Relaxed structures: F-43m AlP(110) on R-3m RbNdO2(10-14)

4 cells of AlP(110) on 3 of RbNdO2(10-14), with [1-10] along [20-2-1]; the film is strained by +0.3% and −0.2% in the plane and +0.1% along its normal. The learned potential PET-MAD placed the film on the substrate, for up to three pairs of terminations. DFT then relaxed up to 6 Å on each side of the interface, with the rest of the substrate held and the rest of the film rigid, and the same atoms of each slab alone.

The strained slab of F-43m AlP(110) alone (40 Al and 40 P atoms), relaxed in r2SCAN+rVV10:
80
Lattice="0 7.7528 0 -10.9017 0 0 0 0 32" pbc="T T F"
P -10.195 3.426 7.116
P -4.744 3.426 7.116
P -10.194 7.303 7.117
P -4.744 7.302 7.116
Al -9.086 1.488 7.723
Al -3.635 1.488 7.723
Al -9.085 5.364 7.723
Al -3.635 5.365 7.722
Al -5.956 3.426 9.144
Al -0.505 3.426 9.144
Al -5.956 7.302 9.144
Al -0.505 7.302 9.144
P -7.321 1.487 9.242
P -1.87 1.488 9.241
P -7.321 5.364 9.242
P -1.87 5.364 9.241
P -10.078 3.426 11.143
P -4.627 3.426 11.143
P -10.077 7.302 11.143
P -4.627 7.302 11.144
Al -8.703 1.488 11.184
Al -3.252 1.488 11.184
Al -8.703 5.364 11.184
Al -3.252 5.364 11.184
P -7.326 1.487 13.1
P -1.875 1.487 13.1
Al -5.965 3.425 13.1
Al -0.514 3.425 13.1
P -7.326 5.364 13.1
P -1.875 5.364 13.1
Al -5.965 7.301 13.1
Al -0.514 7.301 13.1
Al -8.691 1.487 15.034
Al -3.24 1.487 15.034
P -10.051 3.425 15.034
P -4.6 3.425 15.034
Al -8.691 5.363 15.034
Al -3.24 5.363 15.034
P -10.051 7.302 15.034
P -4.6 7.302 15.034
P -7.326 1.487 16.969
P -1.875 1.487 16.969
Al -5.965 3.425 16.968
Al -0.514 3.425 16.968
P -7.326 5.364 16.969
P -1.875 5.364 16.969
Al -5.965 7.301 16.968
Al -0.514 7.301 16.968
Al -8.691 1.487 18.903
Al -3.24 1.487 18.903
P -10.051 3.425 18.903
P -4.6 3.425 18.903
Al -8.691 5.363 18.903
Al -3.24 5.363 18.903
P -10.051 7.302 18.903
P -4.6 7.302 18.903
Al -5.98 3.427 20.81
Al -0.53 3.427 20.81
Al -5.98 7.304 20.81
Al -0.53 7.304 20.81
P -7.349 1.489 20.851
P -1.898 1.489 20.851
P -7.349 5.365 20.851
P -1.898 5.365 20.851
Al -8.691 1.486 22.842
Al -3.24 1.486 22.842
P -10.052 3.425 22.75
P -4.601 3.425 22.75
Al -8.691 5.363 22.842
Al -3.24 5.363 22.842
P -10.052 7.301 22.75
P -4.601 7.301 22.75
Al -6.373 3.427 24.263
Al -0.922 3.427 24.263
Al -6.373 7.303 24.263
Al -0.922 7.303 24.263
P -7.473 1.487 24.868
P -2.022 1.487 24.868
P -7.473 5.363 24.868
P -2.022 5.363 24.868
